Relaxed structures: R-3m GaGeTe(0001) on P-3m1 La2O3(0001)

7 cells of GaGeTe(0001) on 7 of La2O3(0001), with [5-1-40] along [5-4-10]; the film is strained by −3.2% and −3.2% in the plane and +1.9% along its normal. The learned potential PET-MAD placed the film on the substrate, for up to three pairs of terminations. DFT then relaxed up to 6 Å on each side of the interface, with the rest of the substrate held and the rest of the film rigid, and the same atoms of each slab alone.

The interface (28 Ga, 28 Ge, 42 La, 63 O and 28 Te atoms), relaxed in r2SCAN+rVV10:
189
Lattice="-1.9621 10.1951 0 -7.8482 -6.7967 0 0 0 53.76" pbc="T T F"
O -7.849 -4.535 6.98
O -5.888 -1.136 6.98
O -1.963 -1.136 6.98
O -7.849 2.262 6.98
O -3.925 2.262 6.98
O -5.887 5.66 6.98
O -1.963 5.66 6.98
La -7.851 -2.271 7.608
La -3.927 -2.271 7.608
La -5.889 1.127 7.608
La -1.965 1.127 7.608
La -7.851 4.525 7.608
La -3.927 4.525 7.608
La -1.965 7.924 7.608
O -7.846 -6.79 9.143
O -5.883 -3.392 9.143
O -7.846 0.007 9.143
O -3.921 0.007 9.143
O -5.883 3.405 9.143
O -1.959 3.405 9.143
O -3.921 6.803 9.143
La -7.851 -4.533 10.637
La -5.889 -1.135 10.637
La -1.965 -1.135 10.637
La -7.851 2.263 10.637
La -3.927 2.263 10.637
La -5.889 5.662 10.637
La -1.965 5.662 10.637
O -7.846 -2.265 11.31
O -3.922 -2.265 11.31
O -5.884 1.134 11.31
O -1.96 1.134 11.31
O -7.846 4.532 11.31
O -3.922 4.532 11.31
O -1.96 7.93 11.31
O -7.848 -4.531 13.076
O -5.886 -1.133 13.076
O -1.962 -1.133 13.076
O -7.848 2.266 13.076
O -3.924 2.266 13.076
O -5.886 5.664 13.076
O -1.962 5.664 13.076
La -7.848 -2.266 13.734
La -3.924 -2.266 13.734
La -5.886 1.133 13.734
La -1.962 1.133 13.734
La -7.848 4.531 13.734
La -3.924 4.531 13.734
La -1.962 7.929 13.734
O -5.886 -3.398 15.225
O -7.848 0 15.225
O -3.924 0 15.225
O 0 0 15.225
O -5.886 3.398 15.225
O -1.962 3.398 15.225
O -3.924 6.797 15.225
La -7.848 -4.531 16.715
La -5.886 -1.133 16.715
La -1.962 -1.133 16.715
La -7.848 2.266 16.715
La -3.924 2.266 16.715
La -5.886 5.664 16.715
La -1.962 5.664 16.715
O -7.848 -2.266 17.374
O -3.924 -2.266 17.374
O -5.886 1.133 17.374
O -1.962 1.133 17.374
O -7.848 4.531 17.374
O -3.924 4.531 17.374
O -1.962 7.929 17.374
O -5.887 -1.132 19.148
O -7.847 -4.53 19.168
O -1.967 -1.133 19.163
O -7.846 2.264 19.165
O -3.914 2.26 19.153
O -5.895 5.658 19.154
O -1.962 5.674 19.15
La -7.851 -2.254 19.813
La -3.934 -2.271 19.814
La -5.875 1.13 19.814
La -1.959 1.13 19.82
La -7.849 4.527 19.82
La -3.922 4.531 19.812
La -1.965 7.933 19.818
O -5.885 -3.384 21.296
O -7.844 -0.002 21.302
O -3.938 -0.009 21.297
O -5.835 3.374 21.294
O -1.962 3.456 21.294
O -3.964 6.772 21.297
O -1.966 10.186 21.267
La -7.827 -4.519 22.768
La -5.883 -1.132 22.814
La -1.979 -1.12 22.778
La -7.856 2.238 22.778
La -3.95 2.284 22.802
La -1.962 5.639 22.805
La -5.862 5.676 22.799
O -1.951 1.17 23.326
O -7.829 4.503 23.324
O -7.835 -2.273 23.417
O -3.92 -2.257 23.419
O -5.898 1.132 23.42
O -3.924 4.534 23.435
O -2 7.923 23.35
Te -6.354 -4.97 26.539
Te -5.782 -1.104 26.517
Te -2.139 0.33 26.54
Te -8.844 1.335 26.535
Te -5.21 2.793 26.514
Te -1.594 4.24 26.516
Te -4.652 6.652 26.513
Ga -4.928 -3.198 27.841
Ga -8.02 -0.788 27.838
Ga -4.389 0.681 27.839
Ga -0.744 2.138 27.849
Ga -7.454 3.112 27.849
Ga -3.818 4.562 27.852
Ga -3.254 8.433 27.85
Ge -4.937 -3.206 30.261
Ge -8.022 -0.781 30.26
Ge -4.38 0.677 30.261
Ge -0.739 2.134 30.266
Ge -7.458 3.108 30.266
Ge -3.818 4.561 30.266
Ge -3.255 8.439 30.267
Ge -7.178 -2.884 31.112
Ge -3.535 -1.427 31.112
Ge -6.618 1 31.112
Ge -2.974 2.456 31.112
Ge -9.701 3.427 31.112
Ge -6.057 4.884 31.112
Ge -2.413 6.34 31.112
Ga -7.178 -2.881 33.529
Ga -3.534 -1.424 33.529
Ga -6.617 1.003 33.529
Ga -2.973 2.459 33.529
Ga -9.7 3.43 33.529
Ga -6.056 4.887 33.529
Ga -2.413 6.343 33.529
Te -6.338 -4.984 34.85
Te -5.777 -1.1 34.85
Te -2.133 0.357 34.85
Te -8.86 1.328 34.85
Te -5.217 2.784 34.85
Te -1.573 4.241 34.85
Te -4.656 6.668 34.85
Te -7.178 -2.884 38.477
Te -3.535 -1.427 38.477
Te -6.618 1 38.477
Te -2.974 2.457 38.477
Te -9.701 3.428 38.477
Te -6.057 4.884 38.477
Te -2.413 6.34 38.477
Ga -6.337 -4.987 39.796
Ga -5.777 -1.104 39.796
Ga -2.133 0.353 39.796
Ga -8.86 1.324 39.796
Ga -5.216 2.78 39.796
Ga -1.572 4.237 39.796
Ga -4.656 6.664 39.796
Ge -6.337 -4.988 42.212
Ge -5.776 -1.104 42.212
Ge -2.133 0.353 42.212
Ge -8.86 1.324 42.212
Ge -5.216 2.78 42.212
Ge -1.572 4.236 42.212
Ge -4.655 6.664 42.212
Ge -4.936 -3.207 43.08
Ge -8.019 -0.779 43.08
Ge -4.375 0.677 43.08
Ge -0.732 2.133 43.08
Ge -7.459 3.104 43.08
Ge -3.815 4.561 43.08
Ge -3.254 8.445 43.08
Ga -4.936 -3.201 45.496
Ga -8.019 -0.773 45.496
Ga -4.375 0.683 45.496
Ga -0.731 2.14 45.496
Ga -7.458 3.111 45.496
Ga -3.815 4.567 45.496
Ga -3.254 8.451 45.496
Te -7.178 -2.875 46.816
Te -3.535 -1.419 46.816
Te -6.618 1.009 46.816
Te -2.974 2.465 46.816
Te -9.701 3.436 46.816
Te -6.057 4.893 46.816
Te -2.413 6.349 46.816

The strained slab of R-3m GaGeTe(0001) alone (28 Ga, 28 Ge and 28 Te atoms), relaxed in r2SCAN+rVV10:
84
Lattice="-1.9621 10.1951 0 -7.8482 -6.7967 0 0 0 33.6" pbc="T T F"
Te -6.346 -4.986 6.662
Te -5.785 -1.102 6.662
Te -2.141 0.354 6.662
Te -8.868 1.325 6.662
Te -5.224 2.781 6.662
Te -1.581 4.238 6.662
Te -4.664 6.665 6.662
Ga -4.943 -3.206 7.98
Ga -8.026 -0.779 7.98
Ga -4.383 0.677 7.98
Ga -0.739 2.134 7.98
Ga -7.466 3.105 7.98
Ga -3.822 4.561 7.98
Ga -3.261 8.445 7.98
Ge -4.946 -3.208 10.4
Ge -8.029 -0.781 10.4
Ge -4.385 0.675 10.4
Ge -0.741 2.132 10.4
Ge -7.468 3.103 10.4
Ge -3.825 4.559 10.4
Ge -3.264 8.443 10.4
Ge -7.186 -2.885 11.25
Ge -3.542 -1.429 11.25
Ge -6.625 0.999 11.25
Ge -2.981 2.455 11.25
Ge -9.708 3.426 11.25
Ge -6.064 4.883 11.25
Ge -2.421 6.339 11.25
Ga -7.185 -2.882 13.667
Ga -3.541 -1.426 13.667
Ga -6.624 1.002 13.667
Ga -2.981 2.458 13.667
Ga -9.707 3.429 13.667
Ga -6.064 4.886 13.667
Ga -2.42 6.342 13.667
Te -6.345 -4.985 14.988
Te -5.784 -1.101 14.988
Te -2.141 0.356 14.988
Te -8.868 1.327 14.988
Te -5.224 2.783 14.988
Te -1.58 4.24 14.988
Te -4.663 6.667 14.988
Te -7.186 -2.885 18.615
Te -3.542 -1.428 18.615
Te -6.625 0.999 18.615
Te -2.981 2.456 18.615
Te -9.708 3.427 18.615
Te -6.064 4.883 18.615
Te -2.421 6.339 18.615
Ga -6.345 -4.988 19.934
Ga -5.784 -1.105 19.934
Ga -2.14 0.352 19.934
Ga -8.867 1.323 19.934
Ga -5.223 2.779 19.934
Ga -1.58 4.236 19.934
Ga -4.663 6.663 19.934
Ge -6.344 -4.989 22.35
Ge -5.784 -1.105 22.35
Ge -2.14 0.351 22.35
Ge -8.867 1.322 22.35
Ge -5.223 2.779 22.35
Ge -1.579 4.235 22.35
Ge -4.663 6.663 22.35
Ge -4.943 -3.208 23.218
Ge -8.026 -0.781 23.218
Ge -4.383 0.676 23.218
Ge -0.739 2.132 23.218
Ge -7.466 3.103 23.218
Ge -3.822 4.56 23.218
Ge -3.261 8.444 23.218
Ga -4.943 -3.202 25.634
Ga -8.026 -0.774 25.634
Ga -4.383 0.682 25.634
Ga -0.739 2.139 25.634
Ga -7.466 3.11 25.634
Ga -3.822 4.566 25.634
Ga -3.261 8.45 25.634
Te -7.186 -2.876 26.954
Te -3.542 -1.42 26.954
Te -6.625 1.008 26.954
Te -2.981 2.464 26.954
Te -9.708 3.435 26.954
Te -6.064 4.891 26.954
Te -2.421 6.348 26.954
